Relaxed structures: P6/mmm TaB2(10-11) on Fm-3m TiN(100)

6 cells of TaB2(10-11) on 9 of TiN(100), with [2-1-1-3] along [011]; the film is strained by +3.4% and −0.9% in the plane and −0.4% along its normal. The learned potential PET-MAD placed the film on the substrate, for up to three pairs of terminations. DFT then relaxed up to 6 Å on each side of the interface, with the rest of the substrate held and the rest of the film rigid, and the same atoms of each slab alone.

The interface (72 B, 54 N, 36 Ta and 54 Ti atoms), relaxed in r2SCAN+rVV10:
216
Lattice="-8.9787 0 0 -2.9929 -8.9787 0 0 0 38.4" pbc="T T F"
N -8.977 -5.986 7.345
N -5.984 -5.986 7.345
N -2.992 -5.986 7.345
N -8.977 -2.993 7.345
N -5.984 -2.993 7.345
N -2.992 -2.993 7.345
N -8.977 0 7.345
N -5.984 0 7.345
N -2.991 0 7.345
Ti -10.475 -7.485 7.527
Ti -7.482 -7.485 7.527
Ti -4.489 -7.485 7.527
Ti -7.482 -4.492 7.527
Ti -4.489 -4.492 7.527
Ti -1.496 -4.492 7.527
Ti -7.482 -1.499 7.527
Ti -4.489 -1.499 7.527
Ti -1.496 -1.499 7.527
N -10.475 -7.484 9.508
N -7.482 -7.484 9.508
N -4.49 -7.484 9.508
Ti -8.981 -5.988 9.528
Ti -5.988 -5.988 9.528
Ti -2.995 -5.988 9.528
N -7.482 -4.491 9.508
N -4.49 -4.491 9.508
N -1.497 -4.491 9.508
Ti -8.981 -2.995 9.528
Ti -5.988 -2.995 9.528
Ti -2.995 -2.995 9.528
N -7.483 -1.498 9.508
N -4.49 -1.498 9.508
N -1.497 -1.498 9.508
Ti -5.988 -0.002 9.528
Ti -2.995 -0.002 9.528
Ti -0.002 -0.002 9.528
Ti -10.478 -7.482 11.608
Ti -7.485 -7.482 11.608
Ti -4.492 -7.482 11.608
N -8.979 -5.987 11.638
N -5.986 -5.987 11.638
N -2.993 -5.987 11.638
Ti -7.485 -4.49 11.608
Ti -4.492 -4.49 11.608
Ti -1.499 -4.49 11.608
N -8.979 -2.994 11.638
N -5.986 -2.994 11.638
N -2.993 -2.994 11.638
Ti -7.485 -1.497 11.608
Ti -4.492 -1.497 11.608
Ti -1.499 -1.497 11.608
N -5.986 -0.001 11.638
N -2.993 -0.001 11.638
N -0.001 -0.001 11.638
Ti -11.964 -8.972 13.748
N -10.478 -7.481 13.734
N -7.487 -7.481 13.706
N -4.489 -7.481 13.704
Ti -5.985 -5.979 13.732
N -7.484 -4.488 13.7
N -4.488 -4.487 13.735
N -1.501 -4.489 13.726
Ti -8.987 -2.995 13.744
N -7.479 -1.495 13.72
N -4.495 -1.497 13.734
N -1.5 -1.496 13.698
Ti -3.003 -0.013 13.744
Ti -8.981 -8.975 13.76
Ti -8.989 -5.994 13.753
Ti -2.984 -5.976 13.771
Ti -5.977 -2.983 13.771
Ti -2.999 -2.997 13.759
N -2.998 -8.975 15.847
Ti -7.483 -7.498 15.822
Ti -4.484 -7.459 15.823
N -5.99 -5.986 15.848
Ti -7.47 -4.477 15.809
Ti -7.49 -1.489 15.841
Ti -1.499 -1.494 15.799
N -5.989 -8.976 15.857
Ti -10.479 -7.493 15.86
N -8.98 -5.986 15.877
N -2.989 -5.981 15.896
Ti -4.5 -4.49 15.86
Ti -1.504 -4.505 15.85
N -8.983 -2.991 15.853
N -5.989 -2.989 15.877
N -2.997 -2.998 15.899
Ti -4.499 -1.514 15.864
N -5.988 -0.005 15.897
N -7.488 -7.497 17.849
N -4.482 -7.445 17.849
N -7.485 -4.441 17.817
N -1.498 -1.466 17.816
Ti -5.961 -8.972 17.895
Ti -8.9 -5.981 17.935
Ti -6.041 -6.023 17.94
Ti -9.029 -3.002 17.896
Ti -0.038 -0.011 17.921
Ti -8.943 -8.961 18.02
Ti -3.002 -5.979 18.001
N -10.419 -4.519 17.994
Ti -6.016 -2.994 17.958
Ti -2.924 -2.976 18.003
N -7.54 -1.482 17.979
N -10.477 -7.505 18.108
N -4.562 -4.504 18.093
N -4.434 -1.52 18.089
B -3.777 -8.539 20.208
B -7.261 -5.541 20.151
B -1.783 -2.519 20.185
B -8.284 -8.507 20.251
B -2.794 -5.535 20.28
B -6.277 -2.55 20.262
Ta -10.555 -7.631 20.419
Ta -4.106 -1.631 20.444
Ta -5.03 -4.669 20.464
Ta -6.057 -7.661 20.636
Ta -9.589 -4.652 20.552
Ta -8.526 -1.678 20.574
B -8.332 -6.803 20.686
B -3.86 -6.83 20.725
B -7.346 -3.837 20.704
B -2.85 -3.802 20.706
B -6.349 -0.825 20.731
B -1.858 -0.824 20.688
B -9.395 -6.431 22.179
B -4.896 -6.421 22.212
B -8.392 -3.447 22.193
B -3.909 -3.425 22.176
B -2.908 -0.463 22.189
B -7.397 -0.425 22.2
Ta -8.171 -8.573 22.57
Ta -3.67 -8.579 22.57
Ta -7.171 -5.573 22.562
Ta -2.68 -5.589 22.572
Ta -6.165 -2.607 22.569
Ta -1.685 -2.584 22.561
B -10.434 -7.714 22.869
B -5.942 -7.716 22.906
B -9.433 -4.729 22.892
B -4.943 -4.72 22.877
B -8.437 -1.73 22.896
B -3.948 -1.737 22.873
B -7.012 -7.318 24.28
B -2.517 -7.322 24.276
B -6.009 -4.329 24.278
B -1.524 -4.328 24.273
B -5.012 -1.338 24.271
B -0.527 -1.333 24.279
Ta -9.274 -6.481 24.623
Ta -4.783 -6.48 24.639
Ta -8.278 -3.482 24.631
Ta -3.79 -3.493 24.622
Ta -7.28 -0.5 24.631
Ta -2.791 -0.491 24.631
B -8.048 -8.612 24.972
B -3.559 -8.612 24.972
B -7.051 -5.619 24.972
B -2.561 -5.619 24.972
B -6.053 -2.626 24.972
B -1.564 -2.626 24.972
B -9.099 -8.221 26.349
B -4.61 -8.221 26.349
B -8.102 -5.228 26.349
B -3.612 -5.228 26.349
B -7.104 -2.235 26.349
B -2.615 -2.235 26.349
Ta -11.356 -7.368 26.694
Ta -6.867 -7.368 26.694
Ta -10.358 -4.375 26.694
Ta -5.869 -4.375 26.694
Ta -9.361 -1.382 26.694
Ta -4.871 -1.382 26.694
B -9.126 -6.52 27.037
B -4.637 -6.52 27.037
B -8.128 -3.527 27.037
B -3.639 -3.527 27.037
B -7.131 -0.534 27.037
B -2.641 -0.534 27.037
B -10.201 -6.113 28.421
B -5.712 -6.113 28.421
B -9.204 -3.12 28.421
B -4.714 -3.12 28.421
B -8.206 -0.127 28.421
B -3.717 -0.127 28.421
Ta -8.968 -8.253 28.736
Ta -4.479 -8.253 28.736
Ta -7.971 -5.26 28.736
Ta -3.481 -5.26 28.736
Ta -6.973 -2.267 28.736
Ta -2.484 -2.267 28.736
B -11.252 -7.396 29.1
B -6.763 -7.396 29.1
B -10.254 -4.404 29.1
B -5.765 -4.404 29.1
B -9.257 -1.411 29.1
B -4.768 -1.411 29.1
Ta -10.081 -6.143 30.722
Ta -5.591 -6.143 30.722
Ta -9.083 -3.151 30.722
Ta -4.594 -3.151 30.722
Ta -8.085 -0.158 30.722
Ta -3.596 -0.158 30.722
B -7.797 -7.013 30.858
B -3.307 -7.013 30.858
B -6.799 -4.02 30.858
B -2.31 -4.02 30.858
B -5.801 -1.027 30.858
B -1.312 -1.027 30.858
B -8.905 -8.29 31.123
B -4.416 -8.29 31.123
B -7.907 -5.297 31.123
B -3.418 -5.297 31.123
B -6.91 -2.304 31.123
B -2.421 -2.304 31.123

The strained slab of P6/mmm TaB2(10-11) alone (72 B and 36 Ta atoms), relaxed in r2SCAN+rVV10:
108
Lattice="-8.9787 0 0 -2.9929 -8.9787 0 0 0 24" pbc="T T F"
B -8.219 -8.513 6.518
B -3.73 -8.514 6.518
B -7.222 -5.521 6.518
B -2.732 -5.52 6.518
B -6.224 -2.527 6.518
B -1.735 -2.528 6.518
B -8.303 -6.806 6.819
B -3.814 -6.806 6.819
B -7.305 -3.813 6.819
B -2.816 -3.813 6.819
B -6.308 -0.82 6.819
B -1.818 -0.821 6.819
Ta -10.514 -7.676 6.942
Ta -6.024 -7.676 6.942
Ta -9.516 -4.683 6.942
Ta -5.027 -4.683 6.942
Ta -8.518 -1.69 6.942
Ta -4.029 -1.69 6.942
B -9.346 -6.424 8.554
B -4.857 -6.424 8.554
B -8.349 -3.431 8.554
B -3.86 -3.431 8.554
B -7.351 -0.438 8.554
B -2.862 -0.438 8.554
Ta -8.13 -8.555 8.927
Ta -3.641 -8.555 8.927
Ta -7.132 -5.562 8.927
Ta -2.643 -5.562 8.927
Ta -6.135 -2.57 8.927
Ta -1.645 -2.57 8.927
B -10.398 -7.705 9.231
B -5.909 -7.705 9.232
B -9.4 -4.713 9.232
B -4.911 -4.713 9.232
B -8.403 -1.72 9.231
B -3.913 -1.72 9.232
B -6.984 -7.303 10.618
B -2.495 -7.303 10.618
B -5.987 -4.311 10.618
B -1.497 -4.311 10.618
B -4.989 -1.318 10.618
B -0.5 -1.318 10.618
Ta -9.252 -6.456 10.979
Ta -4.762 -6.456 10.979
Ta -8.254 -3.463 10.979
Ta -3.765 -3.463 10.979
Ta -7.256 -0.47 10.979
Ta -2.767 -0.47 10.979
B -8.024 -8.592 11.314
B -3.534 -8.592 11.314
B -7.026 -5.6 11.314
B -2.537 -5.6 11.314
B -6.028 -2.607 11.314
B -1.539 -2.607 11.314
B -9.075 -8.202 12.69
B -4.585 -8.202 12.69
B -8.077 -5.209 12.69
B -3.588 -5.209 12.69
B -7.079 -2.216 12.69
B -2.59 -2.216 12.69
Ta -11.331 -7.349 13.036
Ta -6.842 -7.349 13.036
Ta -10.334 -4.356 13.036
Ta -5.844 -4.356 13.036
Ta -9.336 -1.363 13.036
Ta -4.846 -1.363 13.036
B -9.101 -6.5 13.378
B -4.612 -6.5 13.378
B -8.104 -3.508 13.378
B -3.614 -3.508 13.378
B -7.106 -0.515 13.378
B -2.616 -0.515 13.378
B -10.176 -6.094 14.762
B -5.687 -6.094 14.762
B -9.179 -3.101 14.762
B -4.689 -3.101 14.762
B -8.181 -0.108 14.762
B -3.692 -0.108 14.762
Ta -8.943 -8.234 15.078
Ta -4.454 -8.234 15.078
Ta -7.946 -5.241 15.078
Ta -3.456 -5.241 15.078
Ta -6.948 -2.248 15.078
Ta -2.459 -2.248 15.078
B -11.227 -7.377 15.442
B -6.738 -7.377 15.442
B -10.23 -4.384 15.442
B -5.74 -4.384 15.442
B -9.232 -1.391 15.442
B -4.743 -1.391 15.442
Ta -10.056 -6.124 17.064
Ta -5.567 -6.124 17.064
Ta -9.058 -3.131 17.064
Ta -4.569 -3.131 17.064
Ta -8.061 -0.139 17.064
Ta -3.571 -0.139 17.064
B -7.772 -6.994 17.2
B -3.283 -6.994 17.2
B -6.774 -4.001 17.2
B -2.285 -4.001 17.2
B -5.777 -1.008 17.2
B -1.287 -1.008 17.2
B -8.88 -8.271 17.465
B -4.391 -8.271 17.465
B -7.883 -5.278 17.465
B -3.393 -5.278 17.465
B -6.885 -2.285 17.465
B -2.396 -2.285 17.465
